Relaxed point defects in Zn2V2O7 (C2/c)

Each is one defect in a periodic cell, named by the atoms that it adds and removes. Nearby atoms may have rearranged, and its site needn't be the most stable one. Unless it was free, the lattice is the bulk crystal's, which may come from another functional.

One O vacancy (O55V16Zn16), relaxed in r2SCANh:
87
Lattice="-3.7441 0 -9.3617 7.4622 -8.2511 -0.004 -7.4622 -8.2511 0.004" pbc="T T T"
Zn -1.172 -11.582 -9.288
Zn -5.152 -7.629 -9.202
Zn 2.325 -7.631 -9.224
Zn -1.41 -3.515 -9.231
O -3.265 -15.715 -8.546
O -7.02 -11.582 -8.443
O 0.552 -11.565 -8.42
O 1.116 -8.876 -8.359
O -3.298 -7.461 -8.422
O -6.255 -8.97 -8.335
O -2.57 -4.798 -8.298
O -2.197 -10.293 -8.189
O -2.106 -1.903 -8.208
O -5.821 -6.039 -8.093
O 1.598 -6.011 -8.125
V -6.331 -10.368 -7.473
V 1.171 -10.267 -7.46
V -2.598 -6.226 -7.472
O -0.941 -6.678 -7.102
V -2.638 -15.318 -6.998
O -4.686 -10.844 -7.003
O -8.328 -6.649 -6.991
O -4.666 -2.353 -7.031
V -3.021 -10.389 -6.665
V 0.71 -6.203 -6.683
V -2.903 -2.051 -6.691
V -6.703 -6.212 -6.623
O -7.267 -10.131 -6.062
O -3.512 -14.214 -6.026
O 0.204 -10.13 -6.043
O 4.52 -8.596 -5.97
O -3.438 -6.036 -5.995
O 0.758 -13.053 -5.753
O -3.016 -8.961 -5.841
O 0.646 -4.787 -5.84
O -2.293 -11.604 -5.745
O -5.998 -7.466 -5.685
O 1.379 -7.424 -5.706
O -2.368 -3.218 -5.545
Zn -0.437 -11.776 -4.943
Zn -4.163 -7.64 -4.91
Zn -0.495 -3.513 -4.933
Zn 3.167 -7.648 -4.849
Zn -6.968 -8.86 -4.556
Zn 0.387 -8.868 -4.562
Zn -3.25 -13.017 -4.533
Zn -3.29 -4.716 -4.527
O 2.266 -9.112 -3.851
O -1.42 -13.184 -3.751
O -5.114 -9.074 -3.781
O -1.433 -4.949 -3.757
O -4.404 -11.719 -3.688
O -8.147 -7.574 -3.667
O -0.72 -7.578 -3.645
O -4.501 -3.508 -3.594
O -0.223 -2.232 -3.455
O -0.279 -10.497 -3.427
O 3.458 -6.374 -3.397
O -3.998 -6.322 -3.39
V 2.989 -10.291 -2.859
V -0.734 -14.422 -2.808
V -4.449 -10.315 -2.826
V -0.75 -6.163 -2.794
O 4.653 -9.839 -2.521
O 0.919 -13.978 -2.364
O -2.802 -9.88 -2.36
O 0.909 -5.706 -2.383
V -1.138 -10.305 -1.966
V 2.563 -6.153 -1.962
V -1.162 -2.048 -2.041
V -4.89 -6.151 -1.945
O -1.629 -14.619 -1.366
O -5.372 -10.523 -1.411
O 2.134 -10.392 -1.387
O -1.644 -6.355 -1.346
O -4.904 -7.602 -1.181
O -1.234 -3.462 -1.198
O -1.135 -11.71 -1.093
O 2.519 -7.559 -1.109
O -0.495 -0.828 -1.071
O -0.46 -9.049 -1.037
O 3.274 -4.923 -1.019
O -4.274 -4.944 -0.863
Zn -2.339 -12.997 -0.265
Zn -6.098 -8.901 -0.347
Zn 1.36 -8.859 -0.234
Zn -2.312 -4.76 -0.204
